Relaxed structures: TlZr on amorphous HfSiO4

The learned potential PET-MAD made the oxide and the electrode by melting and quenching. DFT then relaxed the atoms toward forces of 0.1 eV/Å.

A periodic stack of oxide and electrode (Hf19O76Si19Tl24Zr23), relaxed in r2SCAN:
161
Lattice="10.5 0 0 0 10.5 0 0 0 27.0746" pbc="T T T"
O 5.36 3.725 0.012
Si 3.791 4.104 0.018
O 3.427 5.691 0.039
O 7.328 5.392 0.086
Si 6.589 6.854 0.09
Si 3.009 9.99 0.183
Si 6.958 3.822 0.282
O 7.58 7.978 0.643
O 0.137 6.556 0.767
Si 3.77 7.068 0.837
Si 10.492 0.004 0.851
O 6.807 0.212 0.885
O 1.647 10.295 1.117
O 4.115 0.17 1.155
O 5.348 6.939 1.154
O 3.178 3.417 1.374
O 10.336 3.896 1.63
O 9.745 9.316 1.581
O 7.462 3.294 1.707
O 10.389 1.344 1.784
Si 5.537 0.352 1.92
O 2.961 7.16 2.199
Hf 7.906 9.129 2.208
Hf 0.169 5.585 2.494
Hf 9.078 2.842 2.719
O 5.449 1.677 2.818
Si 3.167 3.855 2.93
O 5.795 9.551 2.937
Hf 1.517 1.112 3.037
O 8.215 0.542 3.231
O 1.901 4.824 3.222
O 4.342 4.735 3.565
O 8.12 7.786 3.649
O 2.993 2.415 3.72
O 9.299 4.704 3.787
Hf 3.138 6.528 4.065
O 0.871 6.921 4.141
O 1.26 10.141 4.123
O 0.205 2.14 4.199
O 5.167 6.998 4.552
Hf 4.924 1.949 4.713
O 8.017 2.661 4.652
O 3.247 8.433 4.74
Si 7.92 1.008 4.753
Hf 5.21 9.078 4.896
O 3.892 0.3 5.195
O 6.42 0.62 5.237
Si 7.912 7.524 5.239
O 7.489 5.956 5.599
Si 0.261 6.95 5.624
O 9.175 0.548 5.691
Si 10.403 1.642 5.757
O 5.424 3.499 5.81
Hf 8.896 4.339 5.788
Hf 5.377 5.457 5.899
O 9.395 7.822 5.923
O 6.873 8.557 5.864
Hf 2.206 9.726 5.875
O 3.345 5.76 6.041
O 10.459 5.488 6.183
O 1.268 1.059 6.406
O 9.918 2.88 6.634
O 1.306 7.816 6.58
Zr 2.807 6.621 7.893
Zr 10.473 8.487 8.237
Tl 3.986 9.466 8.211
Zr 1.279 0.666 8.547
Tl 5.712 6.447 8.762
Tl 2.281 3.611 8.979
Tl 8.305 4.417 9.092
Tl 8.929 0.5 9.256
Tl 6.078 0.433 9.553
Tl 5.328 3.464 9.943
Zr 0.408 6.025 10.121
Tl 8.249 7.838 10.254
Tl 2.148 8.511 10.282
Zr 3.276 1.097 10.628
Zr 0.049 2.794 10.903
Zr 3.391 5.631 10.87
Zr 5.096 8.565 11.295
Zr 7.535 2.08 11.52
Zr 0.059 10.233 11.643
Zr 6.432 5.979 11.774
Zr 8.916 4.752 12.305
Zr 4.299 3.311 12.823
Zr 5.13 0.59 12.913
Zr 7.845 9.248 12.925
Zr 1.394 4.623 12.982
Tl 10.401 7.354 12.967
Zr 2.626 8.958 13.181
Tl 1.949 1.459 13.331
Tl 4.149 6.356 13.655
Zr 9.537 2.069 13.881
Tl 6.792 3.63 14.284
Zr 10.493 9.722 14.75
Zr 7.872 6.686 14.753
Zr 5.355 8.782 14.785
Tl 7.34 0.662 15.25
Zr 4.37 1.743 15.536
Tl 10.091 4.785 15.478
Zr 1.67 7.065 15.544
Tl 2.888 4.3 15.777
Tl 2.905 9.741 16.195
Tl 0.938 1.841 16.33
Tl 5.518 5.617 16.518
Tl 7.216 8.626 17.151
Tl 10.036 7.737 17.329
Tl 7.9 3.327 17.44
Tl 3.72 2.042 18.511
Tl 1.111 10.022 18.815
O 9.697 4.439 19.891
O 9.45 7.121 20.505
O 2.231 2.798 20.636
O 10.339 1.521 20.715
Si 8.903 5.572 20.734
O 7.33 5.396 20.926
Hf 0.353 3.391 21.135
O 7.979 0.681 21.672
O 4.216 4.172 21.669
Si 9.47 1.167 22.031
Si 3.071 3.136 22.009
Si 10.135 7.17 22.014
O 6.357 2.722 22.051
O 9.795 5.515 22.208
O 1.202 7.449 22.206
Hf 6.061 4.669 22.311
Si 6.787 1.292 22.598
O 9.488 2.764 22.628
O 5.596 0.23 22.744
O 1.734 3.922 22.728
O 9.282 8.136 22.969
O 10.142 0.224 23.121
O 3.413 1.958 23.081
O 6.78 7.808 23.439
O 4.94 5.964 23.48
O 2.223 9.894 23.477
O 7.365 4.565 23.855
Hf 2.188 7.871 23.872
Hf 4.048 0.228 23.964
O 7.546 1.611 24.071
O 4.213 8.409 24.088
Si 5.441 7.298 24.194
Si 8.179 8.186 24.168
Hf 8.685 3.403 24.486
Hf 0.741 0.191 24.736
Hf 1.479 3.954 24.725
O 0.554 2.205 24.813
O 1.682 6.092 24.814
O 7.952 9.58 24.952
O 0.773 8.483 25.17
O 10.119 4.656 25.304
O 8.697 7.112 25.256
O 5.346 0.507 25.486
O 2.684 0.191 25.845
O 3.035 3.508 25.818
O 5.846 7.142 25.757
Hf 7.185 0.62 25.875
Hf 10.476 6.658 25.915
O 7.708 2.804 26.273
O 10.039 0.244 26.424
O 3.333 8.406 27.044

A periodic stack of oxide and electrode (Hf19O76Si19Tl24Zr23), relaxed in r2SCAN:
161
Lattice="10.5 0 0 0 10.5 0 0 0 26.9884" pbc="T T T"
Si 4.826 5.072 0.037
Si 9.689 6.321 0.025
Si 2.181 6.848 0.042
O 5.992 8.584 0.235
O 9.294 7.916 0.283
O 9.499 0.374 0.539
O 5.954 6.086 0.512
Si 5.262 9.999 0.477
O 2.072 8.214 0.951
O 4.447 4.008 1.168
O 2.38 5.82 1.437
Si 5.882 7.417 1.392
O 0.575 3.447 1.472
O 7.062 3.502 1.489
O 9.367 5.756 1.534
Hf 2.59 10.389 1.486
Hf 2.52 3.583 1.845
O 2.962 1.675 2.043
O 4.852 10.288 1.997
Si 9.725 0.444 2.17
O 4.529 7.672 2.214
O 7.128 7.543 2.36
O 0.798 0.152 2.631
Hf 9.497 3.81 2.558
O 9.208 1.844 2.747
Hf 9.013 7.697 2.693
O 8.972 9.625 2.701
Si 6.301 3.913 2.932
Hf 2.588 7.18 2.896
O 5.613 5.371 3.215
O 2.812 9.23 3.279
O 0.634 7.47 3.479
O 5.443 2.728 3.579
O 2.458 3.854 3.767
O 7.679 4.062 3.89
Hf 4.961 9.38 3.921
O 10.281 4.614 4.152
O 3.507 6.366 4.438
O 6.25 0.134 4.528
Si 5.131 6.209 4.586
Hf 1.747 10.461 4.593
O 8.969 7.592 4.672
O 5.636 7.735 4.752
O 1.361 1.789 5.024
Si 0.043 7.708 5.038
O 3.729 0.095 5.11
Hf 5.22 1.7 5.247
Si 2.254 3.151 5.223
O 0.632 9.13 5.54
Si 0.065 4.925 5.738
O 5.802 5.362 5.805
O 3.661 2.79 5.889
Hf 7.388 4.216 5.882
O 0.482 6.487 5.978
O 1.355 4.085 6.212
O 6.687 2.498 6.342
O 9.199 4.595 6.539
Tl 8.743 0.403 7.121
Tl 5.879 9.737 8.573
Tl 3.434 5.174 8.777
Tl 8.322 7.564 9.206
Tl 2.913 8.726 9.225
Tl 10.254 2.437 9.437
Tl 0.197 5.892 10.128
Tl 8.479 0.109 10.359
Tl 5.522 7.291 10.765
Zr 1.588 0.382 10.926
Tl 3.874 3.025 11.189
Tl 8.493 3.883 11.544
Tl 10.228 8.539 11.849
Tl 4.382 9.912 11.776
Zr 2.654 6.632 11.881
Zr 0.961 3.554 12.066
Zr 6.667 1.549 12.213
Zr 5.773 4.967 12.409
Zr 9.864 1.028 12.94
Zr 7.346 9.072 12.988
Zr 2.703 1.549 13.52
Zr 10.472 5.991 13.598
Zr 1.958 9.252 13.766
Zr 3.119 4.633 14.093
Zr 4.494 7.341 14.168
Tl 7.518 6.433 14.422
Tl 5.611 2.87 14.52
Zr 8.502 3.57 14.566
Tl 5.033 10.388 14.684
Zr 7.881 0.675 15.22
Zr 9.582 8.516 15.335
Zr 0.865 3.569 15.379
Tl 0.528 0.651 15.769
Zr 1.839 7.021 15.851
Zr 5.282 5.332 16.229
Zr 6.551 8.442 16.386
Zr 9.543 5.69 16.579
Zr 3.727 2.394 16.671
Zr 2.948 9.888 16.777
Tl 6.597 3.127 17.618
Tl 9.462 2.652 17.666
Tl 2.347 4.731 17.742
Tl 4.237 7.405 17.931
Tl 8.542 9.889 18.026
Tl 5.492 0.294 18.111
Tl 0.77 8.568 18.262
Zr 1.43 1.448 18.822
O 2.599 2.066 20.529
Hf 8.961 0.668 20.57
O 0.376 0.96 20.762
O 3.485 8.156 20.784
O 8.195 2.408 20.926
O 5.317 2.94 20.892
O 4.538 0.411 21.078
Si 4.083 1.967 21.192
O 2.106 5.771 21.517
Si 3.336 6.81 21.617
O 4.755 6.033 21.688
O 8.526 9.761 21.882
Hf 6.885 3.145 22.12
Hf 4.041 9.466 22.255
Hf 1.369 1.527 22.45
O 7.083 5.327 22.638
O 3.547 2.101 22.77
O 1.269 3.523 22.756
Si 1.488 5.083 22.869
O 6.139 9.21 22.89
O 2.187 10.166 22.933
Si 5.521 5.552 23.025
O 6.564 1.518 23.114
O 3.199 7.52 23.134
Si 7.756 9.025 23.065
O 5.132 4.018 23.349
O 0.163 5.859 23.31
O 8.301 7.575 23.432
O 10.021 1.401 23.508
O 8.679 3.662 23.637
Hf 8.804 5.72 23.844
O 2.691 5.235 24.071
O 5.096 6.469 24.31
O 4.264 9.939 24.279
Hf 6.049 0.311 24.501
Si 9.31 2.44 24.516
Hf 3.724 3.118 24.522
O 2.07 1.601 24.623
Si 3.464 6.673 24.59
O 7.897 9.806 24.592
Hf 2.339 9.971 25.084
O 0.401 9.408 25.192
O 5.001 1.875 25.351
O 7.981 2.093 25.491
O 2.603 7.779 25.493
O 10.436 2.79 25.669
O 8.797 5.71 25.816
O 5.504 4.173 25.868
Si 1.383 2.17 26.045
Hf 9.281 9.562 26.127
O 3.581 5.947 26.315
O 2.52 3.272 26.377
O 0.733 6.268 26.531
Hf 6.507 2.597 26.698
O 6.347 0.524 26.818
O 1.539 0.728 26.809
O 3.79 10.086 26.754

A periodic stack of oxide and electrode (Hf19O76Si19Tl24Zr23), relaxed in r2SCAN:
161
Lattice="10.5 0 0 0 10.5 0 0 0 27.486" pbc="T T T"
O 9.318 3.246 0.02
O 3.856 9.484 0.008
O 1.804 2.629 0.299
Si 8.929 8.234 0.299
O 5.74 7.448 0.528
O 8.459 9.809 0.482
O 4.297 1.372 0.807
Hf 7.596 3.734 0.781
O 1.251 10.295 0.983
Hf 0.216 4.003 1.127
O 2.807 7.483 1.328
O 7.257 1.709 1.387
Si 7.654 0.122 1.598
O 8.722 7.46 1.694
Hf 2.172 1.302 1.767
Hf 4.789 8.517 1.806
O 6.144 10.114 2.015
O 8.899 4.625 2.058
O 5.904 3.769 2.353
O 0.77 5.884 2.433
Hf 5.323 1.822 2.525
O 0.474 2.369 2.466
Si 2.174 6.728 2.669
O 3.483 9.985 2.662
O 8.615 0.053 2.946
O 3.395 2.463 2.992
O 3.396 5.769 3.146
Hf 9.17 6.291 3.216
O 5.399 7.56 3.463
O 1.776 8.125 3.535
Hf 5.298 5.304 3.735
O 7.26 5.947 3.875
Si 2.535 9.526 3.914
O 1.695 0.482 4.007
Hf 10.213 1.74 4.258
O 8.768 8.105 4.293
O 5.045 1.258 4.416
O 8.421 2.589 4.435
Si 8.592 9.72 4.375
Hf 3.048 2.052 4.989
O 9.917 5.384 5.01
O 7.075 9.704 4.982
O 9.698 0.046 5.184
O 6.018 3.818 5.181
Hf 6.774 7.581 5.185
O 1.03 2.789 5.324
O 3.411 9.312 5.265
Si 7.386 3.033 5.605
O 3.335 3.925 5.573
O 2.164 6.447 5.598
O 5.073 6.194 5.663
Hf 5.487 0.136 6.116
Hf 1.46 4.767 6.17
Si 9.025 5.417 6.401
Hf 3.555 7.563 6.438
O 6.937 1.701 6.472
O 7.964 6.621 6.486
O 8.229 3.998 6.615
O 5.555 8.581 6.624
O 3.79 1.272 6.671
Zr 4.763 4.458 7.033
O 10.301 5.385 7.44
Tl 1.428 8.418 8.478
Zr 6.986 1.616 8.61
Zr 5.878 8.958 8.733
Zr 4.049 1.148 8.777
Tl 2.457 3.856 8.98
Tl 4.246 6.492 9.099
Tl 8.886 9.717 9.219
Zr 0.026 5.857 9.512
Tl 1.297 0.755 10.139
Tl 7.868 6.975 10.243
Tl 8.378 3.65 10.434
Zr 5.334 3.947 10.391
Zr 3.222 9.053 10.786
Tl 5.945 0.174 11.037
Zr 0.673 3.386 11.325
Zr 2.477 5.843 11.424
Zr 0.178 8.696 11.52
Zr 9.1 0.973 11.777
Zr 5.258 7.153 11.829
Zr 3.693 2.172 12.063
Tl 10.204 6.036 12.711
Zr 7.79 8.703 12.851
Tl 7.397 5.363 13.143
Zr 6.535 2.119 13.166
Zr 1.53 0.45 13.306
Zr 2.618 7.723 13.527
Zr 4.572 10.045 13.558
Zr 4.588 4.77 13.696
Zr 9.361 3.15 13.938
Tl 1.8 3.84 14.047
Zr 8.749 0.3 14.751
Tl 0.1 8.534 14.838
Tl 5.279 7.418 14.999
Zr 3.875 1.965 15.193
Tl 6.79 3.265 15.887
Tl 0.765 1.38 16.106
Tl 9.691 5.381 16.073
Zr 2.951 9.654 16.112
Tl 6.062 0.04 16.195
Tl 2.158 6.653 16.479
Tl 8.008 8.194 16.558
Tl 2.765 3.903 17.237
Tl 6.336 5.595 17.633
Tl 8.749 1.648 18.087
Tl 4.667 8.094 18.147
Tl 3.771 1.055 18.529
O 0.393 4.515 20.329
O 8.448 3.66 20.69
O 8.632 6.308 20.697
O 7.429 9.118 20.687
O 2.885 3.218 20.765
Si 9.433 4.919 20.979
O 5.326 0.291 21.297
O 5.941 3.147 21.299
Si 1.639 4.072 21.326
O 7.794 1.221 21.421
Si 6.874 10.376 21.539
Hf 4.383 2.081 21.626
Si 7.49 2.799 21.661
O 2.166 5.467 21.974
Hf 7.734 7.595 21.951
O 1.012 3.135 22.527
O 9.741 4.975 22.553
O 6.062 6.877 22.742
O 2.007 7.959 22.835
O 7.137 9.696 23.062
O 2.15 0.906 23.246
O 7.806 3.182 23.213
Si 2.157 6.412 23.268
O 3.491 3.071 23.438
O 9.055 7.333 23.415
O 5.497 1.574 23.572
Si 1.954 2.471 23.639
Si 9.738 5.922 23.84
Hf 2.521 9.543 23.852
O 3.656 6.22 23.972
Si 5.285 6.278 24.025
O 4.415 9.252 24.068
O 5.903 4.712 24.164
O 0.841 6.057 24.235
Si 7.455 4.04 24.53
Hf 5.889 10.38 24.48
O 8.648 5.11 24.832
Hf 4.832 2.94 25.023
O 1.467 2.844 25.14
O 5.771 6.946 25.419
O 1.828 9.233 25.572
O 4.066 1.143 25.711
O 6.845 3.069 25.704
O 3.607 3.913 26.225
Si 2.043 3.615 26.474
O 6.093 10.476 26.502
O 7.969 7.622 26.626
Si 6.592 6.791 26.823
Si 4.595 0.342 27.032
O 1.163 4.844 27.047
O 6.893 5.269 27.267
O 10.457 8.059 27.356
Hf 1.778 8.752 27.463
